Relaxed structures from a DFT study of an adlayer of atomic F on Al-terminated γ-TiAl(110)

They can include metastable forms and reference structures, such as a clean host or a free molecule. Learned potentials proposed many of the starting structures, and made any amorphous part.

A slab (Al48F18Ti36), relaxed in rev-vdW-DF2 with the first 48 atoms held:
102
Lattice="12.1905 0 0 -4.0635 11.2331 0 0 0 25" pbc="T T F"
Al 0 1.404 6
Al 4.064 1.404 6
Al 8.127 1.404 6
Al 0 4.212 6
Al 4.064 4.212 6
Al 8.127 4.212 6
Al 0 7.021 6
Al 4.064 7.021 6
Al 8.127 7.021 6
Al 0 9.829 6
Al 4.064 9.829 6
Al 8.127 9.829 6
Ti 2.032 0 7.404
Ti 6.095 0 7.404
Ti 10.159 0 7.404
Ti 2.032 2.808 7.404
Ti 6.095 2.808 7.404
Ti 10.159 2.808 7.404
Ti -2.032 5.617 7.404
Ti 2.032 5.617 7.404
Ti 6.095 5.617 7.404
Ti -2.032 8.425 7.404
Ti 2.032 8.425 7.404
Ti 6.095 8.425 7.404
Al 0 1.404 8.808
Al 4.064 1.404 8.808
Al 8.127 1.404 8.808
Al 0 4.212 8.808
Al 4.064 4.212 8.808
Al 8.127 4.212 8.808
Al 0 7.021 8.808
Al 4.064 7.021 8.808
Al 8.127 7.021 8.808
Al 0 9.829 8.808
Al 4.064 9.829 8.808
Al 8.127 9.829 8.808
Ti 2.032 0 10.212
Ti 6.095 0 10.212
Ti 10.159 0 10.212
Ti 2.032 2.808 10.212
Ti 6.095 2.808 10.212
Ti 10.159 2.808 10.212
Ti -2.032 5.617 10.212
Ti 2.032 5.617 10.212
Ti 6.095 5.617 10.212
Ti -2.032 8.425 10.212
Ti 2.032 8.425 10.212
Ti 6.095 8.425 10.212
Al 8.096 4.239 11.536
Al 8.137 1.416 11.572
Al -0.019 1.461 11.64
Al 4.105 4.18 11.565
Al 4.113 6.983 11.551
Al 8.089 7.037 11.565
Al 4.105 9.821 11.571
Al 8.094 9.86 11.603
Al 4.061 1.359 11.722
Al 0 4.237 11.663
Al -0.011 7.009 11.682
Al -0.029 9.803 11.758
Ti 10.021 2.922 12.938
Ti 6.112 5.585 12.947
Ti 1.933 0.006 13.018
Ti 10.138 0.065 12.975
Ti 2.152 2.883 13.004
Ti 6.154 2.858 12.954
Ti 2.286 5.553 13.04
Ti 9.928 5.673 13.041
Ti 2.257 8.324 12.987
Ti 6.08 8.36 12.968
Ti -2.231 8.45 13.01
Ti 2.219 11.168 13.014
Al -0.054 4.357 14.292
Al 0.023 7.071 14.286
Al 8.157 1.353 14.431
Al 4.199 9.858 14.439
Al 0.453 9.771 14.481
Al 4.652 1.256 14.62
F 1.458 1.461 14.561
F 9.359 4.341 14.649
F -2.724 9.862 14.605
Al -0.44 1.472 14.69
F 2.884 4.207 14.674
F 2.716 6.911 14.672
F 9.438 7.101 14.678
Al 7.585 9.934 14.793
Al 7.607 7.115 14.856
Al 4.529 7.155 14.858
Al 4.716 4.08 15.14
Al 7.548 4.075 15.158
F -0.343 11.115 15.513
F -0.237 3.056 15.633
F 0.082 5.729 15.573
F -0.217 8.414 15.571
F 4.133 2.45 15.894
F 8.2 2.496 15.912
F 4.264 8.608 15.95
F 11.86 0.144 15.983
F 4.465 5.725 16.007
F 7.772 5.731 16.027
F 7.698 8.551 16.035
F 6.129 3.887 16.343

A slab (Al48F18Ti36), relaxed in rev-vdW-DF2 with the first 48 atoms held:
102
Lattice="12.1905 0 0 -4.0635 11.2331 0 0 0 25" pbc="T T F"
Al 0 1.404 6
Al 4.064 1.404 6
Al 8.127 1.404 6
Al 0 4.212 6
Al 4.064 4.212 6
Al 8.127 4.212 6
Al 0 7.021 6
Al 4.064 7.021 6
Al 8.127 7.021 6
Al 0 9.829 6
Al 4.064 9.829 6
Al 8.127 9.829 6
Ti 2.032 0 7.404
Ti 6.095 0 7.404
Ti 10.159 0 7.404
Ti 2.032 2.808 7.404
Ti 6.095 2.808 7.404
Ti 10.159 2.808 7.404
Ti -2.032 5.617 7.404
Ti 2.032 5.617 7.404
Ti 6.095 5.617 7.404
Ti -2.032 8.425 7.404
Ti 2.032 8.425 7.404
Ti 6.095 8.425 7.404
Al 0 1.404 8.808
Al 4.064 1.404 8.808
Al 8.127 1.404 8.808
Al 0 4.212 8.808
Al 4.064 4.212 8.808
Al 8.127 4.212 8.808
Al 0 7.021 8.808
Al 4.064 7.021 8.808
Al 8.127 7.021 8.808
Al 0 9.829 8.808
Al 4.064 9.829 8.808
Al 8.127 9.829 8.808
Ti 2.032 0 10.212
Ti 6.095 0 10.212
Ti 10.159 0 10.212
Ti 2.032 2.808 10.212
Ti 6.095 2.808 10.212
Ti 10.159 2.808 10.212
Ti -2.032 5.617 10.212
Ti 2.032 5.617 10.212
Ti 6.095 5.617 10.212
Ti -2.032 8.425 10.212
Ti 2.032 8.425 10.212
Ti 6.095 8.425 10.212
Al -0.031 1.432 11.595
Al 8.158 1.374 11.554
Al 8.138 4.218 11.57
Al -0.003 7.044 11.648
Al 4.095 6.996 11.593
Al 8.099 7.048 11.557
Al 4.092 9.81 11.571
Al 8.097 9.852 11.572
Al 4.067 1.379 11.654
Al 4.067 4.149 11.701
Al -0.035 4.278 11.684
Al 0 9.826 11.698
Ti 10.157 0.015 12.934
Ti 10.108 2.833 12.942
Ti 6.099 8.415 12.919
Ti 6.292 2.683 12.973
Ti 1.937 2.762 13.002
Ti 6.151 5.565 12.963
Ti 2.155 5.674 12.984
Ti 10.004 5.783 12.956
Ti 1.825 0.027 13.088
Ti 2.251 8.401 13.084
Ti -2.25 8.512 13.07
Ti 2.24 11.147 13.067
Al -0.035 7.29 14.244
Al 4.097 1.241 14.255
Al -0.006 9.869 14.31
F 1.645 4.242 14.634
Al -0.197 4.3 14.602
F 6.792 1.232 14.688
F 1.294 1.47 14.692
Al 4.68 4.085 14.65
Al 7.869 4.216 14.739
F 9.818 4.454 14.666
F 2.748 6.932 14.697
F 9.426 7.107 14.67
F 2.824 9.751 14.72
F -2.825 9.881 14.72
Al 8.597 1.399 14.79
Al 11.652 1.475 14.769
Al 4.574 6.871 14.771
Al 7.604 6.999 14.8
Al 4.629 9.76 14.809
Al 7.559 9.875 14.807
F -0.195 5.874 15.534
F 3.964 2.639 15.573
F 8.284 2.838 15.941
F -0.384 3.022 15.898
F 4.361 5.369 15.946
F 11.694 0.091 16.016
F 7.821 5.585 16.011
F 4.566 8.294 15.988
F 7.619 8.435 16
F 4.564 11.2 16.004

A slab (Al48F18Ti36), relaxed in rev-vdW-DF2 with the first 48 atoms held:
102
Lattice="12.1905 0 0 -4.0635 11.2331 0 0 0 25" pbc="T T F"
Al 0 1.404 6
Al 4.064 1.404 6
Al 8.127 1.404 6
Al 0 4.212 6
Al 4.064 4.212 6
Al 8.127 4.212 6
Al 0 7.021 6
Al 4.064 7.021 6
Al 8.127 7.021 6
Al 0 9.829 6
Al 4.064 9.829 6
Al 8.127 9.829 6
Ti 2.032 0 7.404
Ti 6.095 0 7.404
Ti 10.159 0 7.404
Ti 2.032 2.808 7.404
Ti 6.095 2.808 7.404
Ti 10.159 2.808 7.404
Ti -2.032 5.617 7.404
Ti 2.032 5.617 7.404
Ti 6.095 5.617 7.404
Ti -2.032 8.425 7.404
Ti 2.032 8.425 7.404
Ti 6.095 8.425 7.404
Al 0 1.404 8.808
Al 4.064 1.404 8.808
Al 8.127 1.404 8.808
Al 0 4.212 8.808
Al 4.064 4.212 8.808
Al 8.127 4.212 8.808
Al 0 7.021 8.808
Al 4.064 7.021 8.808
Al 8.127 7.021 8.808
Al 0 9.829 8.808
Al 4.064 9.829 8.808
Al 8.127 9.829 8.808
Ti 2.032 0 10.212
Ti 6.095 0 10.212
Ti 10.159 0 10.212
Ti 2.032 2.808 10.212
Ti 6.095 2.808 10.212
Ti 10.159 2.808 10.212
Ti -2.032 5.617 10.212
Ti 2.032 5.617 10.212
Ti 6.095 5.617 10.212
Ti -2.032 8.425 10.212
Ti 2.032 8.425 10.212
Ti 6.095 8.425 10.212
Al 4.088 9.809 11.535
Al 8.158 1.433 11.557
Al 8.123 4.26 11.571
Al 0.008 7.032 11.635
Al 4.094 6.979 11.572
Al 8.081 7.05 11.593
Al 8.091 9.843 11.612
Al -0.038 1.423 11.672
Al 4.064 1.388 11.671
Al 4.069 4.16 11.654
Al -0.025 4.253 11.681
Al 0.012 9.819 11.698
Ti 10.074 2.928 12.912
Ti 2.137 5.638 12.931
Ti 6.032 8.388 12.938
Ti 6.024 11.222 12.918
Ti 2.016 2.768 12.986
Ti 6.265 2.803 12.991
Ti 10.029 5.758 12.96
Ti 2.254 8.406 13.006
Ti 2.324 11.217 13.026
Ti 6.045 5.563 13.057
Ti -2.203 8.489 13.104
Ti -2.065 11.207 13.12
Al -0.013 7.281 14.228
Al 4.374 1.263 14.326
Al 0.264 9.849 14.34
F 9.88 1.576 14.65
F 1.723 4.226 14.606
Al -0.132 4.33 14.559
F 10.177 4.385 14.614
F 2.586 6.925 14.599
Al 4.172 9.825 14.625
Al -0.318 1.398 14.665
F 1.497 1.389 14.702
F 9.381 7.051 14.664
F -2.861 9.836 14.681
Al 7.91 1.342 14.842
Al 4.419 6.932 14.806
Al 7.57 6.95 14.85
Al 7.484 9.845 14.785
Al 4.689 4.15 15.061
Al 7.316 4.087 15.25
F 3.79 2.626 15.544
F -0.042 5.881 15.529
F -0.266 2.917 15.736
F 4.275 8.398 15.915
F 11.704 0.099 15.951
F 4.013 5.539 16.041
F 7.576 8.421 15.995
F 4.212 11.181 16
F 8.179 2.724 16.098
F 7.91 5.586 16.104
F 5.913 3.898 16.425

A slab (Al48F21Ti36), relaxed in rev-vdW-DF2 with the first 48 atoms held:
105
Lattice="12.1905 0 0 -4.0635 11.2331 0 0 0 25" pbc="T T F"
Al 0 1.404 6
Al 4.064 1.404 6
Al 8.127 1.404 6
Al 0 4.212 6
Al 4.064 4.212 6
Al 8.127 4.212 6
Al 0 7.021 6
Al 4.064 7.021 6
Al 8.127 7.021 6
Al 0 9.829 6
Al 4.064 9.829 6
Al 8.127 9.829 6
Ti 2.032 0 7.404
Ti 6.095 0 7.404
Ti 10.159 0 7.404
Ti 2.032 2.808 7.404
Ti 6.095 2.808 7.404
Ti 10.159 2.808 7.404
Ti -2.032 5.617 7.404
Ti 2.032 5.617 7.404
Ti 6.095 5.617 7.404
Ti -2.032 8.425 7.404
Ti 2.032 8.425 7.404
Ti 6.095 8.425 7.404
Al 0 1.404 8.808
Al 4.064 1.404 8.808
Al 8.127 1.404 8.808
Al 0 4.212 8.808
Al 4.064 4.212 8.808
Al 8.127 4.212 8.808
Al 0 7.021 8.808
Al 4.064 7.021 8.808
Al 8.127 7.021 8.808
Al 0 9.829 8.808
Al 4.064 9.829 8.808
Al 8.127 9.829 8.808
Ti 2.032 0 10.212
Ti 6.095 0 10.212
Ti 10.159 0 10.212
Ti 2.032 2.808 10.212
Ti 6.095 2.808 10.212
Ti 10.159 2.808 10.212
Ti -2.032 5.617 10.212
Ti 2.032 5.617 10.212
Ti 6.095 5.617 10.212
Ti -2.032 8.425 10.212
Ti 2.032 8.425 10.212
Ti 6.095 8.425 10.212
Al -0.024 1.417 11.575
Al 4.039 1.37 11.646
Al 8.175 1.408 11.578
Al 8.129 4.202 11.608
Al 0.001 7.042 11.631
Al 4.106 7.01 11.576
Al 8.079 7.019 11.565
Al 4.115 9.836 11.594
Al 8.082 9.832 11.584
Al 4.064 4.184 11.655
Al -0.008 4.271 11.679
Al -0.004 9.826 11.688
Ti 10.196 2.826 12.93
Ti 2.149 5.718 12.939
Ti 10.199 0.015 13.023
Ti 1.955 2.769 12.958
Ti 6.078 2.757 13.014
Ti 6.149 5.545 13.025
Ti 10.021 5.742 12.959
Ti -2.239 8.438 13.045
Ti 2.225 8.444 13.038
Ti 6.082 8.377 12.976
Ti 1.836 0.006 13.051
Ti 6.275 0.007 13.061
Al -0.012 7.324 14.231
Al 4.072 1.23 14.291
Al -0.006 9.879 14.294
F 7.052 1.35 14.552
F 1.278 1.421 14.618
F 1.808 4.284 14.56
Al -0.048 4.369 14.575
F 10.281 4.383 14.593
F 2.811 7.005 14.584
F 9.301 7.046 14.599
F -2.77 9.798 14.618
F 2.783 9.838 14.609
Al 4.583 9.788 14.877
Al 7.624 9.884 14.889
Al 8.863 1.352 15.147
Al 11.662 1.443 15.146
Al 4.677 3.812 15.114
Al 4.62 6.878 15.113
Al 7.309 4.218 15.23
Al 7.485 6.956 15.166
F 0.004 5.939 15.516
F 3.69 2.428 15.766
F 8.338 2.933 15.894
F -0.048 3.118 15.861
F 3.955 5.277 15.87
F 4.265 8.435 16.063
F 7.799 8.507 16.092
F 4.349 11.107 16.144
F 8.012 11.172 16.145
F 8.135 5.518 16.166
F 10.264 1.573 16.339
F 6 6.737 16.326
F 5.977 3.78 16.424

A slab (Al48F21Ti36), relaxed in rev-vdW-DF2 with the first 48 atoms held:
105
Lattice="12.1905 0 0 -4.0635 11.2331 0 0 0 25" pbc="T T F"
Al 0 1.404 6
Al 4.064 1.404 6
Al 8.127 1.404 6
Al 0 4.212 6
Al 4.064 4.212 6
Al 8.127 4.212 6
Al 0 7.021 6
Al 4.064 7.021 6
Al 8.127 7.021 6
Al 0 9.829 6
Al 4.064 9.829 6
Al 8.127 9.829 6
Ti 2.032 0 7.404
Ti 6.095 0 7.404
Ti 10.159 0 7.404
Ti 2.032 2.808 7.404
Ti 6.095 2.808 7.404
Ti 10.159 2.808 7.404
Ti -2.032 5.617 7.404
Ti 2.032 5.617 7.404
Ti 6.095 5.617 7.404
Ti -2.032 8.425 7.404
Ti 2.032 8.425 7.404
Ti 6.095 8.425 7.404
Al 0 1.404 8.808
Al 4.064 1.404 8.808
Al 8.127 1.404 8.808
Al 0 4.212 8.808
Al 4.064 4.212 8.808
Al 8.127 4.212 8.808
Al 0 7.021 8.808
Al 4.064 7.021 8.808
Al 8.127 7.021 8.808
Al 0 9.829 8.808
Al 4.064 9.829 8.808
Al 8.127 9.829 8.808
Ti 2.032 0 10.212
Ti 6.095 0 10.212
Ti 10.159 0 10.212
Ti 2.032 2.808 10.212
Ti 6.095 2.808 10.212
Ti 10.159 2.808 10.212
Ti -2.032 5.617 10.212
Ti 2.032 5.617 10.212
Ti 6.095 5.617 10.212
Ti -2.032 8.425 10.212
Ti 2.032 8.425 10.212
Ti 6.095 8.425 10.212
Al 4.097 9.832 11.543
Al 0 1.418 11.62
Al 4.101 1.359 11.615
Al 8.099 1.405 11.555
Al 4.098 4.188 11.604
Al 8.09 4.21 11.592
Al -0.004 7.043 11.624
Al 4.107 7.016 11.579
Al 8.087 7.033 11.59
Al 8.085 9.872 11.595
Al 0.001 4.216 11.739
Al 0.004 9.802 11.662
Ti 10.061 0.063 12.955
Ti 6.097 2.723 12.994
Ti 6.095 5.627 12.963
Ti -2.239 8.442 13.008
Ti 2.273 8.389 13.039
Ti 6.095 8.515 12.985
Ti -2.033 11.223 12.961
Ti 2.141 11.161 12.956
Ti 2.208 2.78 13.084
Ti 9.932 2.828 13.1
Ti 2.216 5.601 13.066
Ti 9.979 5.618 13.065
Al -0.055 1.621 14.206
Al 0.018 6.855 14.185
Al 0.062 9.567 14.289
Al -0.014 4.226 14.461
F 2.786 1.324 14.621
F 9.259 1.489 14.624
F 2.736 4.227 14.639
F 9.459 7.044 14.625
F 2.905 9.711 14.599
F -2.761 9.873 14.61
F 9.397 4.256 14.679
F 2.805 7.009 14.674
Al 4.564 4.15 14.812
Al 7.631 7.095 14.807
Al 7.577 4.269 14.857
Al 4.62 6.977 14.862
Al 4.609 1.279 15.084
Al 7.597 9.995 15.083
Al 7.438 1.418 15.242
Al 4.754 9.829 15.228
F -0.073 8.139 15.523
F 0 0.476 15.644
F 0.068 10.776 15.642
F 4.247 2.836 16.044
F 4.518 5.553 16.03
F 7.682 5.699 16.027
F 7.924 8.421 16.033
F 4.037 11.219 16.144
F 7.756 2.971 16.155
F 0.006 4.301 16.158
F 4.451 8.282 16.155
F 5.957 1.116 16.324
F 6.235 10.172 16.305

A slab (Al48F21Ti36), relaxed in rev-vdW-DF2 with the first 48 atoms held:
105
Lattice="12.1905 0 0 -4.0635 11.2331 0 0 0 25" pbc="T T F"
Al 0 1.404 6
Al 4.064 1.404 6
Al 8.127 1.404 6
Al 0 4.212 6
Al 4.064 4.212 6
Al 8.127 4.212 6
Al 0 7.021 6
Al 4.064 7.021 6
Al 8.127 7.021 6
Al 0 9.829 6
Al 4.064 9.829 6
Al 8.127 9.829 6
Ti 2.032 0 7.404
Ti 6.095 0 7.404
Ti 10.159 0 7.404
Ti 2.032 2.808 7.404
Ti 6.095 2.808 7.404
Ti 10.159 2.808 7.404
Ti -2.032 5.617 7.404
Ti 2.032 5.617 7.404
Ti 6.095 5.617 7.404
Ti -2.032 8.425 7.404
Ti 2.032 8.425 7.404
Ti 6.095 8.425 7.404
Al 0 1.404 8.808
Al 4.064 1.404 8.808
Al 8.127 1.404 8.808
Al 0 4.212 8.808
Al 4.064 4.212 8.808
Al 8.127 4.212 8.808
Al 0 7.021 8.808
Al 4.064 7.021 8.808
Al 8.127 7.021 8.808
Al 0 9.829 8.808
Al 4.064 9.829 8.808
Al 8.127 9.829 8.808
Ti 2.032 0 10.212
Ti 6.095 0 10.212
Ti 10.159 0 10.212
Ti 2.032 2.808 10.212
Ti 6.095 2.808 10.212
Ti 10.159 2.808 10.212
Ti -2.032 5.617 10.212
Ti 2.032 5.617 10.212
Ti 6.095 5.617 10.212
Ti -2.032 8.425 10.212
Ti 2.032 8.425 10.212
Ti 6.095 8.425 10.212
Al -0.002 1.404 11.568
Al 4.025 1.36 11.642
Al 8.192 1.431 11.594
Al 0.027 4.247 11.612
Al 4.029 4.187 11.617
Al 8.095 4.203 11.594
Al 4.086 7.027 11.562
Al 8.085 6.989 11.595
Al 8.093 9.805 11.587
Al 4.114 9.853 11.594
Al 0.03 7.067 11.66
Al -0.008 9.832 11.677
Ti 1.963 2.764 12.941
Ti 2.126 5.716 12.909
Ti 6.243 0.013 13.046
Ti 10.222 0.025 13.003
Ti 5.998 2.779 12.972
Ti 10.356 2.828 12.998
Ti 6.001 5.552 12.971
Ti -2.182 8.404 13.049
Ti 6.061 8.386 12.97
Ti 2.213 8.464 13.028
Ti -1.874 5.64 13.099
Ti -2.223 11.228 13.052
F 9.185 4.21 14.211
Al 4.069 1.224 14.306
Al 0.003 7.242 14.345
Al -0.002 9.847 14.275
F 7.102 1.362 14.452
F 1.773 4.26 14.492
F 9.216 7.015 14.504
F 1.289 1.475 14.63
F 2.779 7.016 14.567
F -2.775 9.787 14.606
F 2.785 9.869 14.6
Al -0.037 4.493 14.829
Al 4.58 9.777 14.87
Al 7.626 9.912 14.882
Al 4.728 3.844 15.133
Al 7.463 4.157 15.119
Al 4.573 6.878 15.118
Al 7.423 6.968 15.146
Al 8.901 1.352 15.177
Al -0.488 1.593 15.215
F 3.729 2.444 15.759
F 0.36 6.05 15.792
F 3.926 5.282 15.879
F 8.237 2.811 16.015
F 0.066 3.176 16.092
F 8.084 5.534 16.107
F 4.221 8.439 16.061
F 7.788 8.516 16.063
F 4.375 11.102 16.135
F 8.009 11.22 16.098
F 5.969 6.762 16.314
F 10.288 1.621 16.383
F 6.037 3.844 16.361

A slab (Al48F24Ti36), relaxed in rev-vdW-DF2 with the first 48 atoms held:
108
Lattice="12.1905 0 0 -4.0635 11.2331 0 0 0 25" pbc="T T F"
Al 0 1.404 6
Al 4.064 1.404 6
Al 8.127 1.404 6
Al 0 4.212 6
Al 4.064 4.212 6
Al 8.127 4.212 6
Al 0 7.021 6
Al 4.064 7.021 6
Al 8.127 7.021 6
Al 0 9.829 6
Al 4.064 9.829 6
Al 8.127 9.829 6
Ti 2.032 0 7.404
Ti 6.095 0 7.404
Ti 10.159 0 7.404
Ti 2.032 2.808 7.404
Ti 6.095 2.808 7.404
Ti 10.159 2.808 7.404
Ti -2.032 5.617 7.404
Ti 2.032 5.617 7.404
Ti 6.095 5.617 7.404
Ti -2.032 8.425 7.404
Ti 2.032 8.425 7.404
Ti 6.095 8.425 7.404
Al 0 1.404 8.808
Al 4.064 1.404 8.808
Al 8.127 1.404 8.808
Al 0 4.212 8.808
Al 4.064 4.212 8.808
Al 8.127 4.212 8.808
Al 0 7.021 8.808
Al 4.064 7.021 8.808
Al 8.127 7.021 8.808
Al 0 9.829 8.808
Al 4.064 9.829 8.808
Al 8.127 9.829 8.808
Ti 2.032 0 10.212
Ti 6.095 0 10.212
Ti 10.159 0 10.212
Ti 2.032 2.808 10.212
Ti 6.095 2.808 10.212
Ti 10.159 2.808 10.212
Ti -2.032 5.617 10.212
Ti 2.032 5.617 10.212
Ti 6.095 5.617 10.212
Ti -2.032 8.425 10.212
Ti 2.032 8.425 10.212
Ti 6.095 8.425 10.212
Al 0.001 1.4 11.597
Al 8.18 1.436 11.612
Al 4.056 4.211 11.603
Al 8.078 4.189 11.628
Al 0.011 4.255 11.641
Al 4.1 7.017 11.571
Al 8.085 7 11.613
Al 0.009 9.825 11.629
Al 4.118 9.849 11.572
Al 8.063 9.82 11.57
Al 4.066 1.345 11.668
Al 0.011 7.056 11.704
Ti 2.031 2.794 12.849
Ti 10.097 5.622 12.922
Ti 2.129 5.656 12.924
Ti -2.196 11.16 12.936
Ti 2.257 8.447 12.994
Ti 6.058 8.419 13.042
Ti -2.22 8.47 12.962
Ti 2.177 11.203 12.983
Ti 10.151 0.001 13.051
Ti 5.891 2.85 13.069
Ti 10.392 2.777 13.088
Ti 6.079 5.628 13.066
Al 0.054 9.806 14.217
F 6.932 1.365 14.412
F 9.373 4.299 14.402
Al -0.102 7.053 14.41
F 2.224 1.381 14.537
F 1.88 4.185 14.52
Al 4.056 1.522 14.642
F -1.941 7.027 14.614
F 2.634 6.993 14.596
F -2.774 9.829 14.56
F 2.783 9.846 14.557
Al 0.055 4.058 14.69
Al 7.582 4.314 15.099
Al 7.588 9.884 15.14
Al 8.72 1.338 15.164
Al 4.448 6.935 15.188
Al 4.642 9.812 15.224
Al 11.452 1.58 15.297
Al 4.837 4.003 15.29
Al 7.211 7.032 15.27
F 0.123 11.144 15.525
F 0.043 5.663 15.619
F 0.112 8.463 15.556
F 0.09 0.152 16.037
F 8.158 2.847 15.957
F 3.891 5.375 16.009
F 3.907 2.631 16.126
F 0.248 2.912 16.139
F 8.19 5.725 16.088
F 8.133 8.367 16.058
F 8.081 0.003 16.212
F 3.961 8.403 16.17
F 6.145 9.849 16.334
F 10.121 1.528 16.479
F 6.175 4.127 16.452
F 5.88 6.92 16.465

A slab (Al48F24Ti36), relaxed in rev-vdW-DF2 with the first 48 atoms held:
108
Lattice="12.1905 0 0 -4.0635 11.2331 0 0 0 25" pbc="T T F"
Al 0 1.404 6
Al 4.064 1.404 6
Al 8.127 1.404 6
Al 0 4.212 6
Al 4.064 4.212 6
Al 8.127 4.212 6
Al 0 7.021 6
Al 4.064 7.021 6
Al 8.127 7.021 6
Al 0 9.829 6
Al 4.064 9.829 6
Al 8.127 9.829 6
Ti 2.032 0 7.404
Ti 6.095 0 7.404
Ti 10.159 0 7.404
Ti 2.032 2.808 7.404
Ti 6.095 2.808 7.404
Ti 10.159 2.808 7.404
Ti -2.032 5.617 7.404
Ti 2.032 5.617 7.404
Ti 6.095 5.617 7.404
Ti -2.032 8.425 7.404
Ti 2.032 8.425 7.404
Ti 6.095 8.425 7.404
Al 0 1.404 8.808
Al 4.064 1.404 8.808
Al 8.127 1.404 8.808
Al 0 4.212 8.808
Al 4.064 4.212 8.808
Al 8.127 4.212 8.808
Al 0 7.021 8.808
Al 4.064 7.021 8.808
Al 8.127 7.021 8.808
Al 0 9.829 8.808
Al 4.064 9.829 8.808
Al 8.127 9.829 8.808
Ti 2.032 0 10.212
Ti 6.095 0 10.212
Ti 10.159 0 10.212
Ti 2.032 2.808 10.212
Ti 6.095 2.808 10.212
Ti 10.159 2.808 10.212
Ti -2.032 5.617 10.212
Ti 2.032 5.617 10.212
Ti 6.095 5.617 10.212
Ti -2.032 8.425 10.212
Ti 2.032 8.425 10.212
Ti 6.095 8.425 10.212
Al 0.005 1.399 11.601
Al 4.059 1.366 11.637
Al 8.175 1.434 11.626
Al 4.059 4.217 11.601
Al 8.079 4.183 11.626
Al 0.005 4.25 11.637
Al 4.104 7.022 11.584
Al 8.092 7.005 11.607
Al 4.099 9.845 11.607
Al 8.086 9.828 11.584
Al -0.004 7.034 11.682
Al 0.004 9.816 11.682
Ti 2.032 2.808 12.84
Ti 6.178 0.007 12.917
Ti 10.076 5.61 12.916
Ti 2.132 5.652 12.923
Ti -2.185 8.444 12.944
Ti 2.185 8.406 12.944
Ti -2.132 11.197 12.923
Ti 6.095 8.425 13.039
Ti 5.882 2.844 13.075
Ti 10.373 2.773 13.075
Ti 6.089 5.622 13.056
Ti 6.102 11.228 13.057
F 6.87 1.315 14.431
F 9.384 4.301 14.431
Al -0.122 7.018 14.412
Al 0.122 9.832 14.412
F 2.204 1.425 14.522
F 1.86 4.192 14.522
F -1.96 7.012 14.59
F 2.611 7.012 14.577
F -2.611 9.838 14.577
F 1.96 9.838 14.59
Al 4.029 1.57 14.68
Al 0.035 4.046 14.68
Al 8.669 1.305 15.095
Al 7.585 4.312 15.095
Al 4.447 6.963 15.107
Al 7.743 9.887 15.107
Al 11.422 1.565 15.285
Al 4.833 4.051 15.285
Al 7.217 7.04 15.252
Al 4.973 9.809 15.252
F 0.007 5.643 15.629
F 0 8.425 15.613
F -0.007 11.207 15.629
F 8.127 2.808 15.926
F 0.17 0.182 15.996
F 3.894 5.435 15.996
F 8.229 8.344 16.006
F 3.961 8.505 16.006
F 3.863 2.708 16.135
F 0.201 2.909 16.135
F 8.17 5.728 16.096
F 4.021 11.122 16.096
F 5.867 6.992 16.435
F 6.323 9.858 16.435
F 10.083 1.472 16.45
F 6.172 4.144 16.451

A slab (Al48F24Ti36), relaxed in rev-vdW-DF2 with the first 48 atoms held:
108
Lattice="12.1905 0 0 -4.0635 11.2331 0 0 0 25" pbc="T T F"
Al 0 1.404 6
Al 4.064 1.404 6
Al 8.127 1.404 6
Al 0 4.212 6
Al 4.064 4.212 6
Al 8.127 4.212 6
Al 0 7.021 6
Al 4.064 7.021 6
Al 8.127 7.021 6
Al 0 9.829 6
Al 4.064 9.829 6
Al 8.127 9.829 6
Ti 2.032 0 7.404
Ti 6.095 0 7.404
Ti 10.159 0 7.404
Ti 2.032 2.808 7.404
Ti 6.095 2.808 7.404
Ti 10.159 2.808 7.404
Ti -2.032 5.617 7.404
Ti 2.032 5.617 7.404
Ti 6.095 5.617 7.404
Ti -2.032 8.425 7.404
Ti 2.032 8.425 7.404
Ti 6.095 8.425 7.404
Al 0 1.404 8.808
Al 4.064 1.404 8.808
Al 8.127 1.404 8.808
Al 0 4.212 8.808
Al 4.064 4.212 8.808
Al 8.127 4.212 8.808
Al 0 7.021 8.808
Al 4.064 7.021 8.808
Al 8.127 7.021 8.808
Al 0 9.829 8.808
Al 4.064 9.829 8.808
Al 8.127 9.829 8.808
Ti 2.032 0 10.212
Ti 6.095 0 10.212
Ti 10.159 0 10.212
Ti 2.032 2.808 10.212
Ti 6.095 2.808 10.212
Ti 10.159 2.808 10.212
Ti -2.032 5.617 10.212
Ti 2.032 5.617 10.212
Ti 6.095 5.617 10.212
Ti -2.032 8.425 10.212
Ti 2.032 8.425 10.212
Ti 6.095 8.425 10.212
Al 0.003 1.401 11.607
Al 4.062 4.214 11.581
Al 8.085 4.202 11.604
Al 4.118 7.027 11.56
Al 8.066 6.996 11.58
Al 0 9.811 11.637
Al 4.124 9.846 11.576
Al 8.067 9.818 11.564
Al 4.056 1.339 11.667
Al 8.153 1.435 11.668
Al 0.013 4.263 11.667
Al 0.01 7.036 11.658
Ti 2.054 2.786 12.867
Ti 5.994 2.846 12.935
Ti 2.196 5.688 12.923
Ti -2.186 11.135 12.937
Ti 10.051 5.64 13.009
Ti -2.279 8.398 13.03
Ti 2.262 8.428 13.006
Ti 6.089 8.425 13.024
Ti 2.167 11.168 12.953
Ti 10.124 0.005 13.074
Ti 10.397 2.787 13.106
Ti 6.057 5.615 13.063
Al -0.02 9.685 14.244
Al -0.027 7.032 14.271
F 9.322 4.219 14.433
Al 4.031 1.345 14.53
F 2.161 1.356 14.544
F 1.908 4.23 14.516
F 5.902 1.305 14.59
Al 0.065 4.14 14.65
F 2.74 7.012 14.571
F 9.349 7.011 14.574
F -2.808 9.833 14.574
F 2.755 9.827 14.568
Al 7.528 4.252 15.1
Al 8.938 1.287 15.208
Al 4.796 4.161 15.17
Al 4.572 6.959 15.192
Al 7.508 7.001 15.24
Al 4.603 9.837 15.191
Al 7.556 9.911 15.193
Al 11.563 1.658 15.294
F -0.054 11.042 15.524
F 0.006 5.711 15.602
F 0.028 8.373 15.572
F 3.986 2.639 15.813
F 7.972 2.65 15.8
F 0.096 0.193 16.051
F 0.313 2.986 16.127
F 3.918 5.443 16.084
F 8.039 0.055 16.169
F 8.151 5.561 16.199
F 4.029 8.412 16.169
F 8.089 8.454 16.174
F 6.099 9.945 16.34
F 6.108 4.056 16.378
F 6.024 6.941 16.358
F 10.194 1.653 16.51
